Relaxed structures from a DFT study of interstitial Fe at the coherent twin boundary on (111) in Ge (Fd-3m)

They can include metastable forms, forms that only their symmetry keeps from distorting, and reference structures, such as a clean host or a free molecule. Many lattices were held, and may come from another functional. Learned potentials proposed many of the starting structures, and made any amorphous part.

A periodic cell with the fault and a point defect at one site (1 Fe and 240 Ge atoms, net moment 4 μB), relaxed in r2SCAN:
241
Lattice="12.0491 -6.9566 0 0 13.9131 0 0 0 32.8123" pbc="T T T"
Ge 10.039 -3.482 2.446
Ge 4.02 -0.003 2.442
Ge 8.033 -0.007 2.445
Ge 2.009 3.475 2.446
Ge 6.028 3.473 2.442
Ge 10.042 3.459 2.434
Ge 4.016 6.95 2.446
Ge 0 6.952 2.443
Ge 8.029 6.954 2.442
Ge 2.007 10.416 2.433
Ge 6.021 10.43 2.443
Ge 0 13.894 2.441
Ge 0.001 2.302 3.246
Ge 10.035 5.778 3.239
Ge 2.015 12.735 3.239
Ge 6.026 -1.165 3.263
Ge 10.044 -1.162 3.265
Ge 4.02 2.318 3.261
Ge 8.034 2.312 3.264
Ge 2.007 5.794 3.266
Ge 6.025 5.792 3.263
Ge 0.001 9.268 3.266
Ge 4.017 9.269 3.264
Ge 8.031 9.274 3.262
Ge 7.993 -4.601 5.722
Ge 12.047 -4.604 5.703
Ge 6.019 -1.153 5.718
Ge 10.041 -1.147 5.719
Ge 8.037 2.31 5.719
Ge 4.054 2.355 5.721
Ge 2.007 5.81 5.721
Ge 6.028 5.803 5.718
Ge 10.016 5.776 5.691
Ge -0.001 9.289 5.724
Ge 4.009 9.267 5.719
Ge 2.03 12.734 5.691
Ge 8.032 -2.289 6.547
Ge 12.048 -2.295 6.546
Ge 2.049 1.148 6.484
Ge 6.035 1.16 6.547
Ge 10.046 1.164 6.545
Ge 8.019 4.624 6.544
Ge 4.019 4.666 6.547
Ge 2.002 8.123 6.546
Ge 6.011 8.116 6.546
Ge 10 8.103 6.486
Ge -0.001 11.635 6.547
Ge 4.028 11.58 6.544
Fe 0.003 0.542 7.782
Ge 8.031 -2.288 9.018
Ge 12.047 -2.296 9.021
Ge 6.035 1.161 9.02
Ge 10.047 1.164 9.021
Ge 8.019 4.624 9.023
Ge 4.019 4.667 9.019
Ge 2.002 8.123 9.02
Ge 6.012 8.117 9.02
Ge 0 11.636 9.019
Ge 4.028 11.58 9.023
Ge 2.049 1.148 9.082
Ge 10 8.103 9.08
Ge 7.994 -4.6 9.844
Ge 6.019 -1.153 9.848
Ge 10.041 -1.146 9.848
Ge 8.037 2.311 9.847
Ge 4.054 2.356 9.846
Ge 2.006 5.81 9.845
Ge 6.028 5.804 9.849
Ge -0.001 9.29 9.842
Ge 4.009 9.267 9.848
Ge 12.048 -4.605 9.862
Ge 10.016 5.777 9.876
Ge 2.03 12.735 9.876
Ge 8.031 -4.638 12.305
Ge 6.026 -1.164 12.304
Ge 10.044 -1.162 12.303
Ge 0.001 2.303 12.321
Ge 4.021 2.319 12.307
Ge 8.034 2.312 12.304
Ge 2.007 5.795 12.302
Ge 6.025 5.793 12.305
Ge 10.036 5.779 12.329
Ge 0.001 9.269 12.302
Ge 4.017 9.269 12.305
Ge 2.016 12.736 12.329
Ge 10.04 -3.482 13.121
Ge 4.021 -0.002 13.125
Ge 8.033 -0.006 13.122
Ge 2.01 3.475 13.121
Ge 6.029 3.474 13.124
Ge 10.042 3.46 13.134
Ge 0 6.953 13.124
Ge 4.016 6.95 13.122
Ge 8.029 6.955 13.125
Ge 2.007 10.417 13.134
Ge 6.022 10.43 13.124
Ge 0 13.895 13.126
Ge 10.041 -3.481 15.581
Ge 4.019 -0.001 15.583
Ge 8.033 -0.004 15.581
Ge 2.01 3.476 15.581
Ge 6.027 3.476 15.583
Ge 10.041 3.47 15.589
Ge 0.001 6.952 15.582
Ge 4.017 6.953 15.581
Ge 8.031 6.956 15.583
Ge 2.01 10.426 15.589
Ge 6.023 10.433 15.583
Ge 0.001 13.908 15.585
Ge 8.032 -2.322 16.399
Ge 2.009 1.156 16.398
Ge 6.026 1.157 16.4
Ge 10.041 1.152 16.403
Ge 0 4.633 16.399
Ge 4.017 4.634 16.399
Ge 8.034 4.635 16.401
Ge 2.008 8.108 16.404
Ge 6.023 8.113 16.4
Ge 10.04 8.113 16.398
Ge 0 11.587 16.401
Ge 4.016 11.592 16.4
Ge 8.032 -2.322 18.858
Ge 2.009 1.156 18.857
Ge 6.026 1.157 18.858
Ge 10.041 1.154 18.86
Ge 0 4.633 18.858
Ge 4.017 4.635 18.857
Ge 8.033 4.635 18.858
Ge 2.008 8.11 18.86
Ge 6.024 8.113 18.858
Ge 10.041 8.113 18.857
Ge 0 11.59 18.859
Ge 4.017 11.592 18.858
Ge 6.024 -1.163 19.675
Ge 10.04 -1.165 19.676
Ge 0 2.315 19.675
Ge 4.016 2.315 19.674
Ge 8.033 2.316 19.675
Ge 2.008 5.792 19.676
Ge 6.024 5.794 19.675
Ge 10.041 5.794 19.675
Ge -0.001 9.271 19.675
Ge 4.015 9.272 19.675
Ge 8.032 9.272 19.674
Ge 2.008 12.75 19.675
Ge 6.026 -1.162 22.13
Ge 10.042 -1.164 22.13
Ge 0.001 2.315 22.129
Ge 4.017 2.316 22.129
Ge 8.034 2.316 22.13
Ge 2.009 5.793 22.13
Ge 6.025 5.794 22.13
Ge 10.042 5.795 22.13
Ge 0.001 9.272 22.13
Ge 4.017 9.273 22.13
Ge 8.034 9.272 22.129
Ge 2.009 12.751 22.13
Ge 10.041 -3.483 22.951
Ge 4.016 -0.004 22.951
Ge 8.033 -0.003 22.951
Ge 2.008 3.474 22.951
Ge 6.024 3.475 22.951
Ge 10.041 3.475 22.951
Ge 0 6.952 22.951
Ge 4.016 6.953 22.951
Ge 8.033 6.953 22.951
Ge 2.008 10.432 22.951
Ge 6.025 10.431 22.951
Ge 0 13.91 22.951
Ge 10.042 -3.482 25.43
Ge 4.017 -0.003 25.43
Ge 8.033 -0.003 25.429
Ge 2.009 3.474 25.429
Ge 6.025 3.475 25.429
Ge 10.041 3.476 25.43
Ge 0 6.953 25.429
Ge 4.017 6.954 25.43
Ge 8.033 6.954 25.43
Ge 2.009 10.432 25.429
Ge 6.025 10.432 25.429
Ge 0.001 13.91 25.429
Ge 2.009 -1.161 26.251
Ge 6.026 -1.162 26.251
Ge 10.042 -1.163 26.251
Ge 0.001 2.316 26.252
Ge 4.018 2.316 26.252
Ge 8.034 2.317 26.251
Ge 2.01 5.794 26.25
Ge 6.026 5.795 26.251
Ge 10.042 5.795 26.251
Ge 0.001 9.273 26.251
Ge 4.018 9.273 26.251
Ge 8.034 9.273 26.252
Ge 6.025 -1.163 28.705
Ge 10.041 -1.165 28.705
Ge 0 2.315 28.706
Ge 4.017 2.315 28.707
Ge 8.033 2.316 28.706
Ge 2.009 5.792 28.705
Ge 6.025 5.794 28.705
Ge 10.041 5.794 28.706
Ge 0 9.271 28.706
Ge 4.016 9.272 28.705
Ge 8.033 9.272 28.707
Ge 2.008 12.75 28.706
Ge 8.033 -2.322 29.524
Ge 2.009 1.156 29.525
Ge 6.026 1.156 29.523
Ge 10.042 1.154 29.521
Ge 0.001 4.633 29.524
Ge 4.018 4.635 29.524
Ge 8.033 4.635 29.523
Ge 2.009 8.111 29.521
Ge 6.025 8.113 29.523
Ge 10.042 8.113 29.525
Ge 0.001 11.59 29.523
Ge 4.017 11.592 29.523
Ge 8.032 -2.324 31.982
Ge 2.009 1.155 31.982
Ge 6.026 1.155 31.98
Ge 10.041 1.151 31.977
Ge 0 4.632 31.982
Ge 4.017 4.633 31.982
Ge 8.034 4.634 31.98
Ge 2.008 8.107 31.977
Ge 6.023 8.112 31.98
Ge 10.04 8.112 31.982
Ge 0 11.586 31.979
Ge 4.015 11.591 31.98
Ge 10.041 -3.482 32.801
Ge 4.019 -0.002 32.798
Ge 8.033 -0.005 32.8
Ge 2.01 3.474 32.801
Ge 6.027 3.475 32.798
Ge 10.041 3.469 32.792
Ge 0.001 6.951 32.798
Ge 4.017 6.952 32.8
Ge 8.032 6.955 32.798
Ge 2.009 10.426 32.792
Ge 6.024 10.431 32.798
Ge 0.001 13.907 32.796

A periodic cell with the fault and a point defect at one site (1 Fe and 240 Ge atoms, net moment 2 μB), relaxed in r2SCAN:
241
Lattice="12.0491 -6.9566 0 0 13.9131 0 0 0 32.8123" pbc="T T T"
Ge 12.046 -6.956 2.445
Ge 10.031 -3.474 2.438
Ge 4.015 -0.015 2.439
Ge 8.033 0.001 2.444
Ge 12.04 0.008 2.437
Ge 1.979 3.496 2.439
Ge 6.037 3.488 2.438
Ge 10.039 3.483 2.444
Ge 4.015 6.96 2.446
Ge 8.033 6.961 2.441
Ge 2.005 10.434 2.442
Ge 6.02 10.435 2.444
Ge 4.004 2.327 3.192
Ge 8.029 -4.635 3.263
Ge 12.032 -4.636 3.258
Ge 6.03 -1.16 3.266
Ge 10.041 -1.158 3.265
Ge 8.038 2.317 3.266
Ge 12.046 2.323 3.263
Ge 1.998 5.814 3.257
Ge 6.027 5.804 3.263
Ge 10.038 5.8 3.266
Ge 4.014 9.278 3.266
Ge 2.005 12.751 3.264
Ge 4.103 2.275 5.615
Ge 12.023 -4.635 5.711
Ge 6.045 -1.181 5.722
Ge 10.046 -1.162 5.722
Ge 8.064 2.312 5.722
Ge 1.991 5.819 5.708
Ge 6.045 5.8 5.719
Ge 10.044 5.8 5.723
Ge 0.005 9.283 5.719
Ge 4.016 9.272 5.723
Ge 8.029 9.269 5.719
Ge 2.017 12.738 5.72
Ge 4.03 -2.321 6.545
Ge 8.048 -2.334 6.544
Ge 1.931 1.123 6.543
Ge 6.073 1.133 6.535
Ge 10.063 1.156 6.544
Ge 0.004 4.636 6.544
Ge 8.043 4.629 6.545
Ge 4.012 4.728 6.537
Ge 2.003 8.128 6.544
Ge 6.027 8.117 6.544
Ge 10.029 8.116 6.544
Ge 0.001 11.595 6.545
Fe 3.474 2.631 7.787
Ge 4.029 -2.323 9.023
Ge 8.048 -2.337 9.023
Ge 1.928 1.118 9.028
Ge 6.073 1.13 9.034
Ge 10.062 1.154 9.023
Ge 0.004 4.635 9.024
Ge 8.041 4.628 9.023
Ge 4.009 4.723 9.021
Ge 2.002 8.127 9.023
Ge 6.025 8.115 9.023
Ge 10.029 8.114 9.024
Ge -0.001 11.592 9.023
Ge 6.046 -1.185 9.846
Ge 10.045 -1.164 9.845
Ge 8.062 2.311 9.846
Ge 6.04 5.796 9.846
Ge 10.043 5.798 9.844
Ge 0.003 9.281 9.849
Ge 4.015 9.27 9.844
Ge 8.028 9.266 9.848
Ge 2.014 12.734 9.848
Ge 12.022 -4.636 9.858
Ge 1.992 5.817 9.857
Ge 4.099 2.262 9.955
Ge 8.027 -4.636 12.304
Ge 12.03 -4.636 12.31
Ge 6.028 -1.161 12.301
Ge 10.039 -1.159 12.302
Ge 8.036 2.317 12.302
Ge 12.044 2.323 12.304
Ge 1.997 5.813 12.309
Ge 6.024 5.803 12.303
Ge 10.037 5.8 12.301
Ge 4.012 9.277 12.301
Ge 2.003 12.75 12.304
Ge 4.003 2.327 12.377
Ge 10.029 -3.474 13.13
Ge 4.014 -0.015 13.129
Ge 8.032 0 13.123
Ge 12.039 0.007 13.129
Ge 1.977 3.496 13.129
Ge 6.036 3.487 13.129
Ge 10.038 3.483 13.124
Ge 4.013 6.959 13.122
Ge 8.03 6.96 13.125
Ge 12.044 6.957 13.122
Ge 2.003 10.433 13.126
Ge 6.018 10.434 13.123
Ge 12.045 -6.955 15.58
Ge 6.021 -3.477 15.581
Ge 10.034 -3.474 15.586
Ge 4.014 -0.001 15.587
Ge 8.03 0.002 15.582
Ge 12.043 0.005 15.586
Ge 2.001 3.483 15.587
Ge 6.025 3.482 15.586
Ge 10.039 3.481 15.582
Ge 4.014 6.96 15.58
Ge 8.031 6.96 15.582
Ge 2.005 10.435 15.583
Ge 10.038 -5.795 16.401
Ge 8.026 -2.316 16.403
Ge 12.041 -2.315 16.404
Ge 2.003 1.161 16.398
Ge 6.022 1.161 16.4
Ge 10.035 1.163 16.403
Ge 4.013 4.641 16.398
Ge 8.032 4.642 16.403
Ge 12.046 4.639 16.4
Ge 2.004 8.117 16.401
Ge 6.022 8.118 16.4
Ge 4.013 11.593 16.403
Ge 10.038 -5.794 18.858
Ge 4.013 -2.317 18.86
Ge 8.027 -2.315 18.86
Ge 12.044 -2.315 18.86
Ge 2.004 1.162 18.856
Ge 6.021 1.162 18.858
Ge 10.036 1.163 18.86
Ge 4.013 4.641 18.857
Ge 8.03 4.641 18.859
Ge 12.046 4.64 18.857
Ge 2.005 8.118 18.858
Ge 6.021 8.119 18.857
Ge 8.029 -4.635 19.675
Ge 12.045 -4.635 19.675
Ge 2.004 -1.157 19.674
Ge 6.019 -1.156 19.676
Ge 10.035 -1.156 19.676
Ge 4.012 2.321 19.673
Ge 8.028 2.322 19.676
Ge 12.045 2.321 19.675
Ge 2.004 5.799 19.675
Ge 6.02 5.8 19.674
Ge 10.038 5.8 19.675
Ge 4.012 9.277 19.675
Ge 8.03 -4.635 22.129
Ge 12.046 -4.634 22.13
Ge 2.005 -1.156 22.129
Ge 6.021 -1.156 22.13
Ge 10.037 -1.156 22.131
Ge 4.013 2.322 22.128
Ge 8.029 2.322 22.13
Ge 12.046 2.322 22.129
Ge 2.005 5.8 22.13
Ge 6.021 5.8 22.129
Ge 10.038 5.8 22.13
Ge 4.013 9.278 22.13
Ge 12.045 -6.954 22.95
Ge 6.021 -3.476 22.95
Ge 10.037 -3.476 22.951
Ge 4.012 0.003 22.951
Ge 8.028 0.003 22.951
Ge 12.045 0.003 22.95
Ge 2.004 3.481 22.951
Ge 6.02 3.481 22.95
Ge 10.037 3.481 22.951
Ge 4.013 6.959 22.951
Ge 8.029 6.959 22.951
Ge 2.004 10.438 22.95
Ge 12.046 -6.954 25.428
Ge 6.021 -3.476 25.428
Ge 10.037 -3.476 25.429
Ge 4.012 0.003 25.429
Ge 8.029 0.003 25.428
Ge 12.046 0.002 25.428
Ge 2.005 3.48 25.429
Ge 6.021 3.481 25.428
Ge 10.038 3.48 25.428
Ge 4.013 6.958 25.429
Ge 8.029 6.958 25.429
Ge 2.005 10.437 25.428
Ge 8.03 -4.635 26.25
Ge 12.047 -4.635 26.249
Ge 2.006 -1.157 26.25
Ge 6.022 -1.156 26.248
Ge 10.038 -1.157 26.249
Ge 8.03 2.322 26.248
Ge 12.047 2.322 26.25
Ge 2.006 5.799 26.25
Ge 10.039 5.8 26.249
Ge 4.014 9.278 26.249
Ge 4.014 2.322 26.251
Ge 6.022 5.8 26.25
Ge 8.029 -4.636 28.705
Ge 12.046 -4.635 28.704
Ge 2.005 -1.157 28.705
Ge 6.02 -1.157 28.703
Ge 10.036 -1.156 28.703
Ge 4.013 2.321 28.706
Ge 8.029 2.322 28.703
Ge 12.046 2.321 28.705
Ge 2.005 5.799 28.705
Ge 6.021 5.8 28.705
Ge 10.039 5.8 28.703
Ge 4.013 9.277 28.703
Ge 10.039 -5.794 29.521
Ge 4.013 -2.317 29.52
Ge 8.028 -2.316 29.519
Ge 12.045 -2.316 29.519
Ge 2.005 1.162 29.523
Ge 6.022 1.162 29.521
Ge 10.037 1.163 29.519
Ge 4.013 4.641 29.523
Ge 8.031 4.641 29.52
Ge 12.047 4.64 29.522
Ge 2.006 8.118 29.521
Ge 6.022 8.119 29.522
Ge 10.039 -5.794 31.979
Ge 8.028 -2.315 31.976
Ge 12.042 -2.314 31.976
Ge 2.004 1.161 31.981
Ge 6.023 1.161 31.979
Ge 10.036 1.164 31.976
Ge 4.014 4.641 31.982
Ge 8.033 4.642 31.976
Ge 12.047 4.64 31.98
Ge 2.005 8.117 31.979
Ge 6.022 8.118 31.98
Ge 4.013 11.593 31.977
Ge 12.046 -6.955 32.799
Ge 6.022 -3.476 32.798
Ge 10.035 -3.474 32.794
Ge 4.015 -0.001 32.793
Ge 8.032 0.002 32.798
Ge 12.043 0.005 32.793
Ge 2.002 3.483 32.794
Ge 6.027 3.482 32.793
Ge 10.039 3.482 32.798
Ge 4.015 6.96 32.8
Ge 8.032 6.961 32.796
Ge 2.006 10.436 32.797

A periodic cell with the fault and a point defect at one site (1 Fe and 240 Ge atoms, net moment 2 μB), relaxed in r2SCAN:
241
Lattice="12.0491 -6.9566 0 0 13.9131 0 0 0 32.8123" pbc="T T T"
Ge 6.026 -3.478 2.446
Ge 10.042 -3.478 2.446
Ge 0.001 0.001 2.448
Ge 4.017 0.001 2.448
Ge 8.034 0.001 2.448
Ge 2.009 3.479 2.448
Ge 6.025 3.479 2.448
Ge 10.042 3.479 2.446
Ge 0.001 6.957 2.446
Ge 4.017 6.957 2.448
Ge 8.034 6.957 2.446
Ge 2.009 10.435 2.447
Ge 8.034 -4.637 3.264
Ge 2.01 -1.159 3.265
Ge 6.026 -1.159 3.264
Ge 10.043 -1.159 3.264
Ge 0.001 2.32 3.265
Ge 4.018 2.32 3.267
Ge 8.035 2.32 3.264
Ge 2.009 5.798 3.264
Ge 6.027 5.798 3.264
Ge 10.042 5.798 3.264
Ge 0.002 9.276 3.264
Ge 4.018 9.277 3.264
Ge 8.033 -4.637 5.719
Ge 2.009 -1.159 5.72
Ge 6.025 -1.159 5.72
Ge 10.042 -1.159 5.719
Ge 0 2.32 5.72
Ge 4.017 2.319 5.723
Ge 8.034 2.32 5.719
Ge 2.008 5.798 5.72
Ge 6.026 5.798 5.72
Ge 10.041 5.798 5.719
Ge 0.001 9.277 5.719
Ge 4.017 9.277 5.719
Ge 10.041 -5.796 6.54
Ge 4.018 -2.317 6.543
Ge 8.035 -2.318 6.54
Ge 2.008 1.16 6.541
Ge 6.028 1.16 6.541
Ge 10.043 1.16 6.54
Ge 0.002 4.639 6.543
Ge 4.018 4.641 6.541
Ge 8.034 4.639 6.543
Ge 2.01 8.118 6.54
Ge 6.026 8.118 6.54
Ge 0 11.596 6.54
Ge 10.04 -5.796 9.018
Ge 4.018 -2.316 9.022
Ge 8.036 -2.318 9.018
Ge 2.002 1.156 9.02
Ge 6.034 1.156 9.02
Ge 10.045 1.16 9.018
Ge 0.003 4.639 9.022
Ge 4.018 4.648 9.02
Ge 8.033 4.639 9.022
Ge 2.009 8.12 9.018
Ge 6.026 8.12 9.018
Ge -0.001 11.594 9.018
Ge 8.033 -4.636 9.84
Ge 12.045 -4.638 9.843
Ge 6.028 -1.162 9.842
Ge 10.043 -1.158 9.84
Ge 4.017 2.32 9.819
Ge 8.038 2.319 9.842
Ge 2.008 5.803 9.842
Ge 6.026 5.803 9.842
Ge 10.04 5.798 9.84
Ge 0.001 9.277 9.84
Ge 4.017 9.278 9.84
Ge 2.005 12.752 9.843
Ge 8.035 -4.636 12.295
Ge 12.044 -4.646 12.298
Ge 6.038 -1.159 12.297
Ge 10.049 -1.161 12.296
Ge 4.017 2.32 12.274
Ge 8.041 2.311 12.297
Ge 2.015 5.809 12.297
Ge 6.021 5.809 12.298
Ge 10.036 5.795 12.296
Ge 0.002 9.277 12.295
Ge 4.018 9.285 12.296
Ge 1.998 12.754 12.298
Ge 6.029 -3.476 13.114
Ge 10.041 -3.48 13.115
Ge 4.017 -0.023 13.1
Ge 8.042 -0.003 13.115
Ge 1.988 3.491 13.101
Ge 6.045 3.491 13.101
Ge 10.043 3.477 13.115
Ge 0.003 6.961 13.114
Ge 4.017 6.967 13.115
Ge 8.031 6.96 13.115
Ge 12.042 6.953 13.115
Ge 2.006 10.437 13.115
Fe 4.017 2.318 14.761
Ge 6.033 -3.474 15.573
Ge 10.039 -3.484 15.573
Ge 4.019 -0.023 15.586
Ge 8.043 -0.002 15.568
Ge 1.989 3.492 15.586
Ge 6.045 3.491 15.586
Ge 10.044 3.473 15.573
Ge 0.007 6.963 15.573
Ge 4.019 6.967 15.569
Ge 8.03 6.964 15.573
Ge 12.044 6.954 15.569
Ge 2.001 10.437 15.573
Ge 8.037 -2.316 16.395
Ge 12.031 -2.308 16.404
Ge 1.989 1.149 16.413
Ge 6.047 1.147 16.414
Ge 10.045 1.158 16.395
Ge 8.049 4.648 16.404
Ge 12.046 4.639 16.396
Ge 4.016 4.664 16.414
Ge 2.012 8.119 16.396
Ge 6.025 8.121 16.395
Ge 10.04 8.113 16.396
Ge 4.016 11.574 16.404
Ge 10.042 -5.797 18.855
Ge 4.017 -2.316 18.863
Ge 8.034 -2.318 18.854
Ge 2.013 1.162 18.866
Ge 6.022 1.162 18.866
Ge 10.042 1.16 18.854
Ge 0.003 4.636 18.863
Ge 4.017 4.634 18.866
Ge 8.031 4.637 18.863
Ge 2.01 8.116 18.855
Ge 6.025 8.117 18.855
Ge 0.001 11.595 18.855
Ge 8.033 -4.637 19.672
Ge 2.007 -1.159 19.678
Ge 6.027 -1.158 19.677
Ge 10.041 -1.159 19.675
Ge 0 2.317 19.678
Ge 4.017 2.319 19.681
Ge 8.033 2.317 19.677
Ge 2.01 5.798 19.678
Ge 6.023 5.799 19.678
Ge 10.041 5.798 19.675
Ge 0 9.276 19.672
Ge 4.017 9.275 19.675
Ge 8.034 -4.638 22.129
Ge 6.027 -1.161 22.133
Ge 10.041 -1.159 22.131
Ge -0.001 2.318 22.133
Ge 4.018 2.318 22.136
Ge 8.036 2.318 22.133
Ge 2.008 5.798 22.133
Ge 6.026 5.799 22.133
Ge 10.043 5.797 22.131
Ge 0.001 9.275 22.129
Ge 4.018 9.274 22.131
Ge 2.008 12.752 22.133
Ge 10.04 -3.478 22.953
Ge 0 -0.001 22.955
Ge 4.017 -0.003 22.953
Ge 8.033 -0.001 22.955
Ge 2.007 3.478 22.953
Ge 6.027 3.478 22.953
Ge 10.042 3.478 22.953
Ge -0.001 6.957 22.953
Ge 4.016 6.955 22.955
Ge 8.034 6.957 22.953
Ge 2.009 10.433 22.953
Ge 6.025 10.433 22.953
Ge 10.039 -3.479 25.431
Ge 0 -0.001 25.433
Ge 4.016 -0.002 25.431
Ge 8.032 -0.001 25.433
Ge 2.007 3.476 25.432
Ge 6.024 3.476 25.431
Ge 10.042 3.477 25.431
Ge -0.001 6.955 25.431
Ge 4.016 6.954 25.433
Ge 8.033 6.955 25.432
Ge 2.008 10.432 25.431
Ge 6.024 10.432 25.431
Ge 8.033 -4.639 26.254
Ge 6.025 -1.161 26.253
Ge 10.041 -1.16 26.253
Ge -0.001 2.318 26.253
Ge 4.017 2.317 26.253
Ge 8.034 2.318 26.253
Ge 2.008 5.795 26.253
Ge 6.026 5.796 26.253
Ge 10.042 5.796 26.254
Ge 0.001 9.274 26.254
Ge 4.017 9.273 26.253
Ge 2.009 12.751 26.253
Ge 6.024 -1.161 28.708
Ge 10.04 -1.161 28.708
Ge -0.001 2.318 28.708
Ge 4.016 2.317 28.708
Ge 8.032 2.318 28.708
Ge 2.008 5.795 28.708
Ge 6.024 5.796 28.708
Ge 10.041 5.796 28.709
Ge 0 9.274 28.709
Ge 4.016 9.274 28.708
Ge 8.032 9.274 28.709
Ge 2.008 12.752 28.708
Ge 10.041 -5.798 29.526
Ge 4.017 -2.32 29.526
Ge 8.033 -2.319 29.525
Ge 2.008 1.159 29.525
Ge 6.025 1.159 29.525
Ge 10.041 1.159 29.525
Ge 0 4.637 29.526
Ge 4.017 4.637 29.525
Ge 8.033 4.637 29.526
Ge 2.009 8.115 29.526
Ge 6.025 8.115 29.526
Ge 0.001 11.594 29.526
Ge 10.042 -5.797 31.983
Ge 4.017 -2.319 31.984
Ge 8.033 -2.319 31.983
Ge 2.009 1.159 31.984
Ge 6.025 1.159 31.984
Ge 10.041 1.159 31.983
Ge 0.001 4.637 31.984
Ge 4.017 4.637 31.984
Ge 8.033 4.637 31.984
Ge 2.009 8.116 31.983
Ge 6.025 8.115 31.983
Ge 0.001 11.594 31.984
Ge 6.026 -3.478 32.801
Ge 10.042 -3.478 32.801
Ge 0.001 0 32.802
Ge 4.017 0 32.802
Ge 8.034 0 32.802
Ge 2.009 3.478 32.802
Ge 6.025 3.478 32.802
Ge 10.042 3.478 32.801
Ge 0.001 6.957 32.801
Ge 4.017 6.957 32.802
Ge 8.034 6.957 32.801
Ge 2.009 10.435 32.801
